Relaxed surfaces of OTe31Ba32 (R3m)

Miller indices refer to the conventional cell with roughly a = 19.8 Å, c = 24.3 Å. A slab's termination, or an adsorbate's site, needn't be the most stable one. Unless it was free, the lattice is the bulk crystal's, which may come from another functional.

A (10-11) slab (32 Ba, 1 O and 31 Te atoms), relaxed in RPBE with the first 32 atoms held:
64
Lattice="14.3261 0 0 -0.066 14.326 0 0 0 26.5958" pbc="T T F"
Ba 14.112 0.214 11.015
Te 3.464 0.091 11.406
Te 14.185 10.861 11.406
Ba 7.082 0.097 11.495
Ba 3.456 3.668 11.502
Te 7.038 3.681 11.515
Ba 10.62 3.689 11.523
Ba 14.196 7.244 11.495
Te 3.455 7.257 11.494
Ba 7.034 7.258 11.505
Te 10.612 7.271 11.515
Ba 3.432 10.844 11.478
Te 7.019 10.838 11.494
Ba 10.608 10.853 11.502
Te 10.592 0.097 11.567
Te 14.212 3.733 11.567
Ba 3.466 0.104 15.013
Te 14.226 0.099 14.976
Ba 14.172 10.86 15.013
Te 7.047 0.104 15.097
Ba 10.649 0.113 15.078
Te 3.455 3.676 15.091
Ba 7.034 3.687 15.092
Te 10.612 3.697 15.105
Ba 14.196 3.677 15.078
Ba 3.439 7.261 15.079
Te 7.019 7.274 15.091
Ba 10.606 7.275 15.092
Te 14.189 7.279 15.097
Te 3.425 10.851 15.066
Ba 7.015 10.853 15.079
Te 10.6 10.854 15.091
Te 3.404 10.872 7.837
Te 7.216 0.079 7.913
Te 3.442 3.533 7.883
Te 10.56 3.749 7.895
Te 14.214 7.109 7.913
Te 7.022 7.271 7.91
Te 10.743 10.868 7.883
Ba 3.884 0.064 8.015
Ba 7.073 3.668 8.037
Ba 3.453 7.149 8.025
Ba 10.625 7.236 8.037
Ba 14.214 10.442 8.015
Ba 7.127 10.84 8.025
Ba 11.097 0.252 8.156
Ba 14.06 3.228 8.156
O 13.41 0.912 8.727
Ba 14.223 0.102 18.459
Ba 3.42 10.856 18.541
Te 3.476 0.102 18.61
Ba 7.052 0.105 18.561
Ba 3.452 3.678 18.563
Ba 10.624 3.686 18.579
Ba 7.022 7.271 18.57
Ba 14.188 7.274 18.561
Te 14.174 10.85 18.61
Ba 10.598 10.857 18.563
Te 10.636 0.107 18.661
Te 7.037 3.689 18.669
Te 14.202 3.69 18.661
Te 3.443 7.269 18.651
Te 10.603 7.272 18.669
Te 7.008 10.849 18.651

A (10-11) slab with H added as an adsorbate (32 Ba, 1 H, 1 O and 31 Te atoms), relaxed in RPBE with the first 47 atoms held:
65
Lattice="14.3261 0 0 -0.066 14.326 0 0 0 26.5958" pbc="T T F"
Te 3.476 0.102 6.736
Te 10.636 0.107 6.685
Te 7.037 3.689 6.677
Te 14.202 3.69 6.685
Te 3.443 7.269 6.694
Te 10.603 7.272 6.677
Te 7.008 10.849 6.694
Te 14.174 10.85 6.736
Ba 7.052 0.105 6.785
Ba 3.452 3.678 6.782
Ba 10.624 3.686 6.767
Ba 7.022 7.271 6.776
Ba 14.188 7.274 6.785
Ba 3.42 10.856 6.805
Ba 10.598 10.857 6.782
Ba 14.223 0.102 6.887
Te 7.047 0.104 10.249
Te 10.612 3.697 10.24
Te 14.189 7.279 10.249
Ba 3.466 0.104 10.333
Ba 10.649 0.113 10.268
Te 3.455 3.676 10.255
Ba 7.034 3.687 10.253
Ba 14.196 3.677 10.268
Ba 3.439 7.261 10.267
Te 7.019 7.274 10.254
Ba 10.606 7.275 10.253
Te 3.425 10.851 10.28
Ba 7.015 10.853 10.267
Te 10.6 10.854 10.255
Ba 14.172 10.86 10.333
Te 14.226 0.099 10.369
Te 10.592 0.097 13.779
Ba 3.456 3.668 13.844
Te 7.038 3.681 13.831
Ba 10.62 3.689 13.822
Te 14.212 3.733 13.779
Ba 7.034 7.258 13.841
Te 10.612 7.271 13.831
Ba 10.608 10.853 13.844
Te 3.464 0.091 13.94
Ba 7.082 0.097 13.851
Ba 14.196 7.244 13.851
Te 3.455 7.257 13.852
Ba 3.432 10.844 13.867
Te 7.019 10.838 13.852
Te 14.185 10.861 13.94
Ba 14.155 0.171 14.023
O 13.485 0.837 16.678
Ba 10.834 0.185 17.195
Ba 14.124 3.489 17.194
Ba 3.834 0.035 17.35
H 14.043 0.275 17.252
Ba 7.061 3.678 17.292
Ba 3.484 7.173 17.307
Ba 10.613 7.247 17.292
Ba 7.103 10.808 17.307
Te 7.219 0.079 17.442
Te 10.604 3.704 17.433
Te 14.213 7.106 17.442
Te 7.046 7.245 17.444
Ba 14.244 10.492 17.351
Te 3.422 3.542 17.458
Te 3.454 10.823 17.494
Te 10.734 10.887 17.458

A (10-11) slab with H added as an adsorbate (32 Ba, 1 H, 1 O and 31 Te atoms, net moment 1 μB), relaxed in RPBE with the first 47 atoms held:
65
Lattice="14.3261 0 0 -0.066 14.326 0 0 0 26.5958" pbc="T T F"
Te 3.476 0.102 6.736
Te 10.636 0.107 6.685
Te 7.037 3.689 6.677
Te 14.202 3.69 6.685
Te 3.443 7.269 6.694
Te 10.603 7.272 6.677
Te 7.008 10.849 6.694
Te 14.174 10.85 6.736
Ba 7.052 0.105 6.785
Ba 3.452 3.678 6.782
Ba 10.624 3.686 6.767
Ba 7.022 7.271 6.776
Ba 14.188 7.274 6.785
Ba 3.42 10.856 6.805
Ba 10.598 10.857 6.782
Ba 14.223 0.102 6.887
Te 7.047 0.104 10.249
Te 10.612 3.697 10.24
Te 14.189 7.279 10.249
Ba 3.466 0.104 10.333
Ba 10.649 0.113 10.268
Te 3.455 3.676 10.255
Ba 7.034 3.687 10.253
Ba 14.196 3.677 10.268
Ba 3.439 7.261 10.267
Te 7.019 7.274 10.254
Ba 10.606 7.275 10.253
Te 3.425 10.851 10.28
Ba 7.015 10.853 10.267
Te 10.6 10.854 10.255
Ba 14.172 10.86 10.333
Te 14.226 0.099 10.369
Te 10.592 0.097 13.779
Ba 3.456 3.668 13.844
Te 7.038 3.681 13.831
Ba 10.62 3.689 13.822
Te 14.212 3.733 13.779
Ba 7.034 7.258 13.841
Te 10.612 7.271 13.831
Ba 10.608 10.853 13.844
Te 3.464 0.091 13.94
Ba 7.082 0.097 13.851
Ba 14.196 7.244 13.851
Te 3.455 7.257 13.852
Ba 3.432 10.844 13.867
Te 7.019 10.838 13.852
Te 14.185 10.861 13.94
Ba 14.161 0.163 14.093
O 13.394 0.93 16.65
Ba 10.83 0.196 17.213
H 13.985 0.339 17.169
Ba 14.114 3.496 17.217
Ba 7.044 3.665 17.306
Ba 3.478 7.17 17.32
Ba 10.629 7.266 17.306
Ba 7.104 10.815 17.32
Te 7.174 0.077 17.431
Te 3.419 3.549 17.438
Te 10.581 3.728 17.425
Te 7.055 7.239 17.43
Te 14.217 7.153 17.43
Ba -0.047 10.607 17.381
Te 10.725 10.892 17.438
Ba 3.654 14.322 17.382
Te 3.512 10.763 17.471
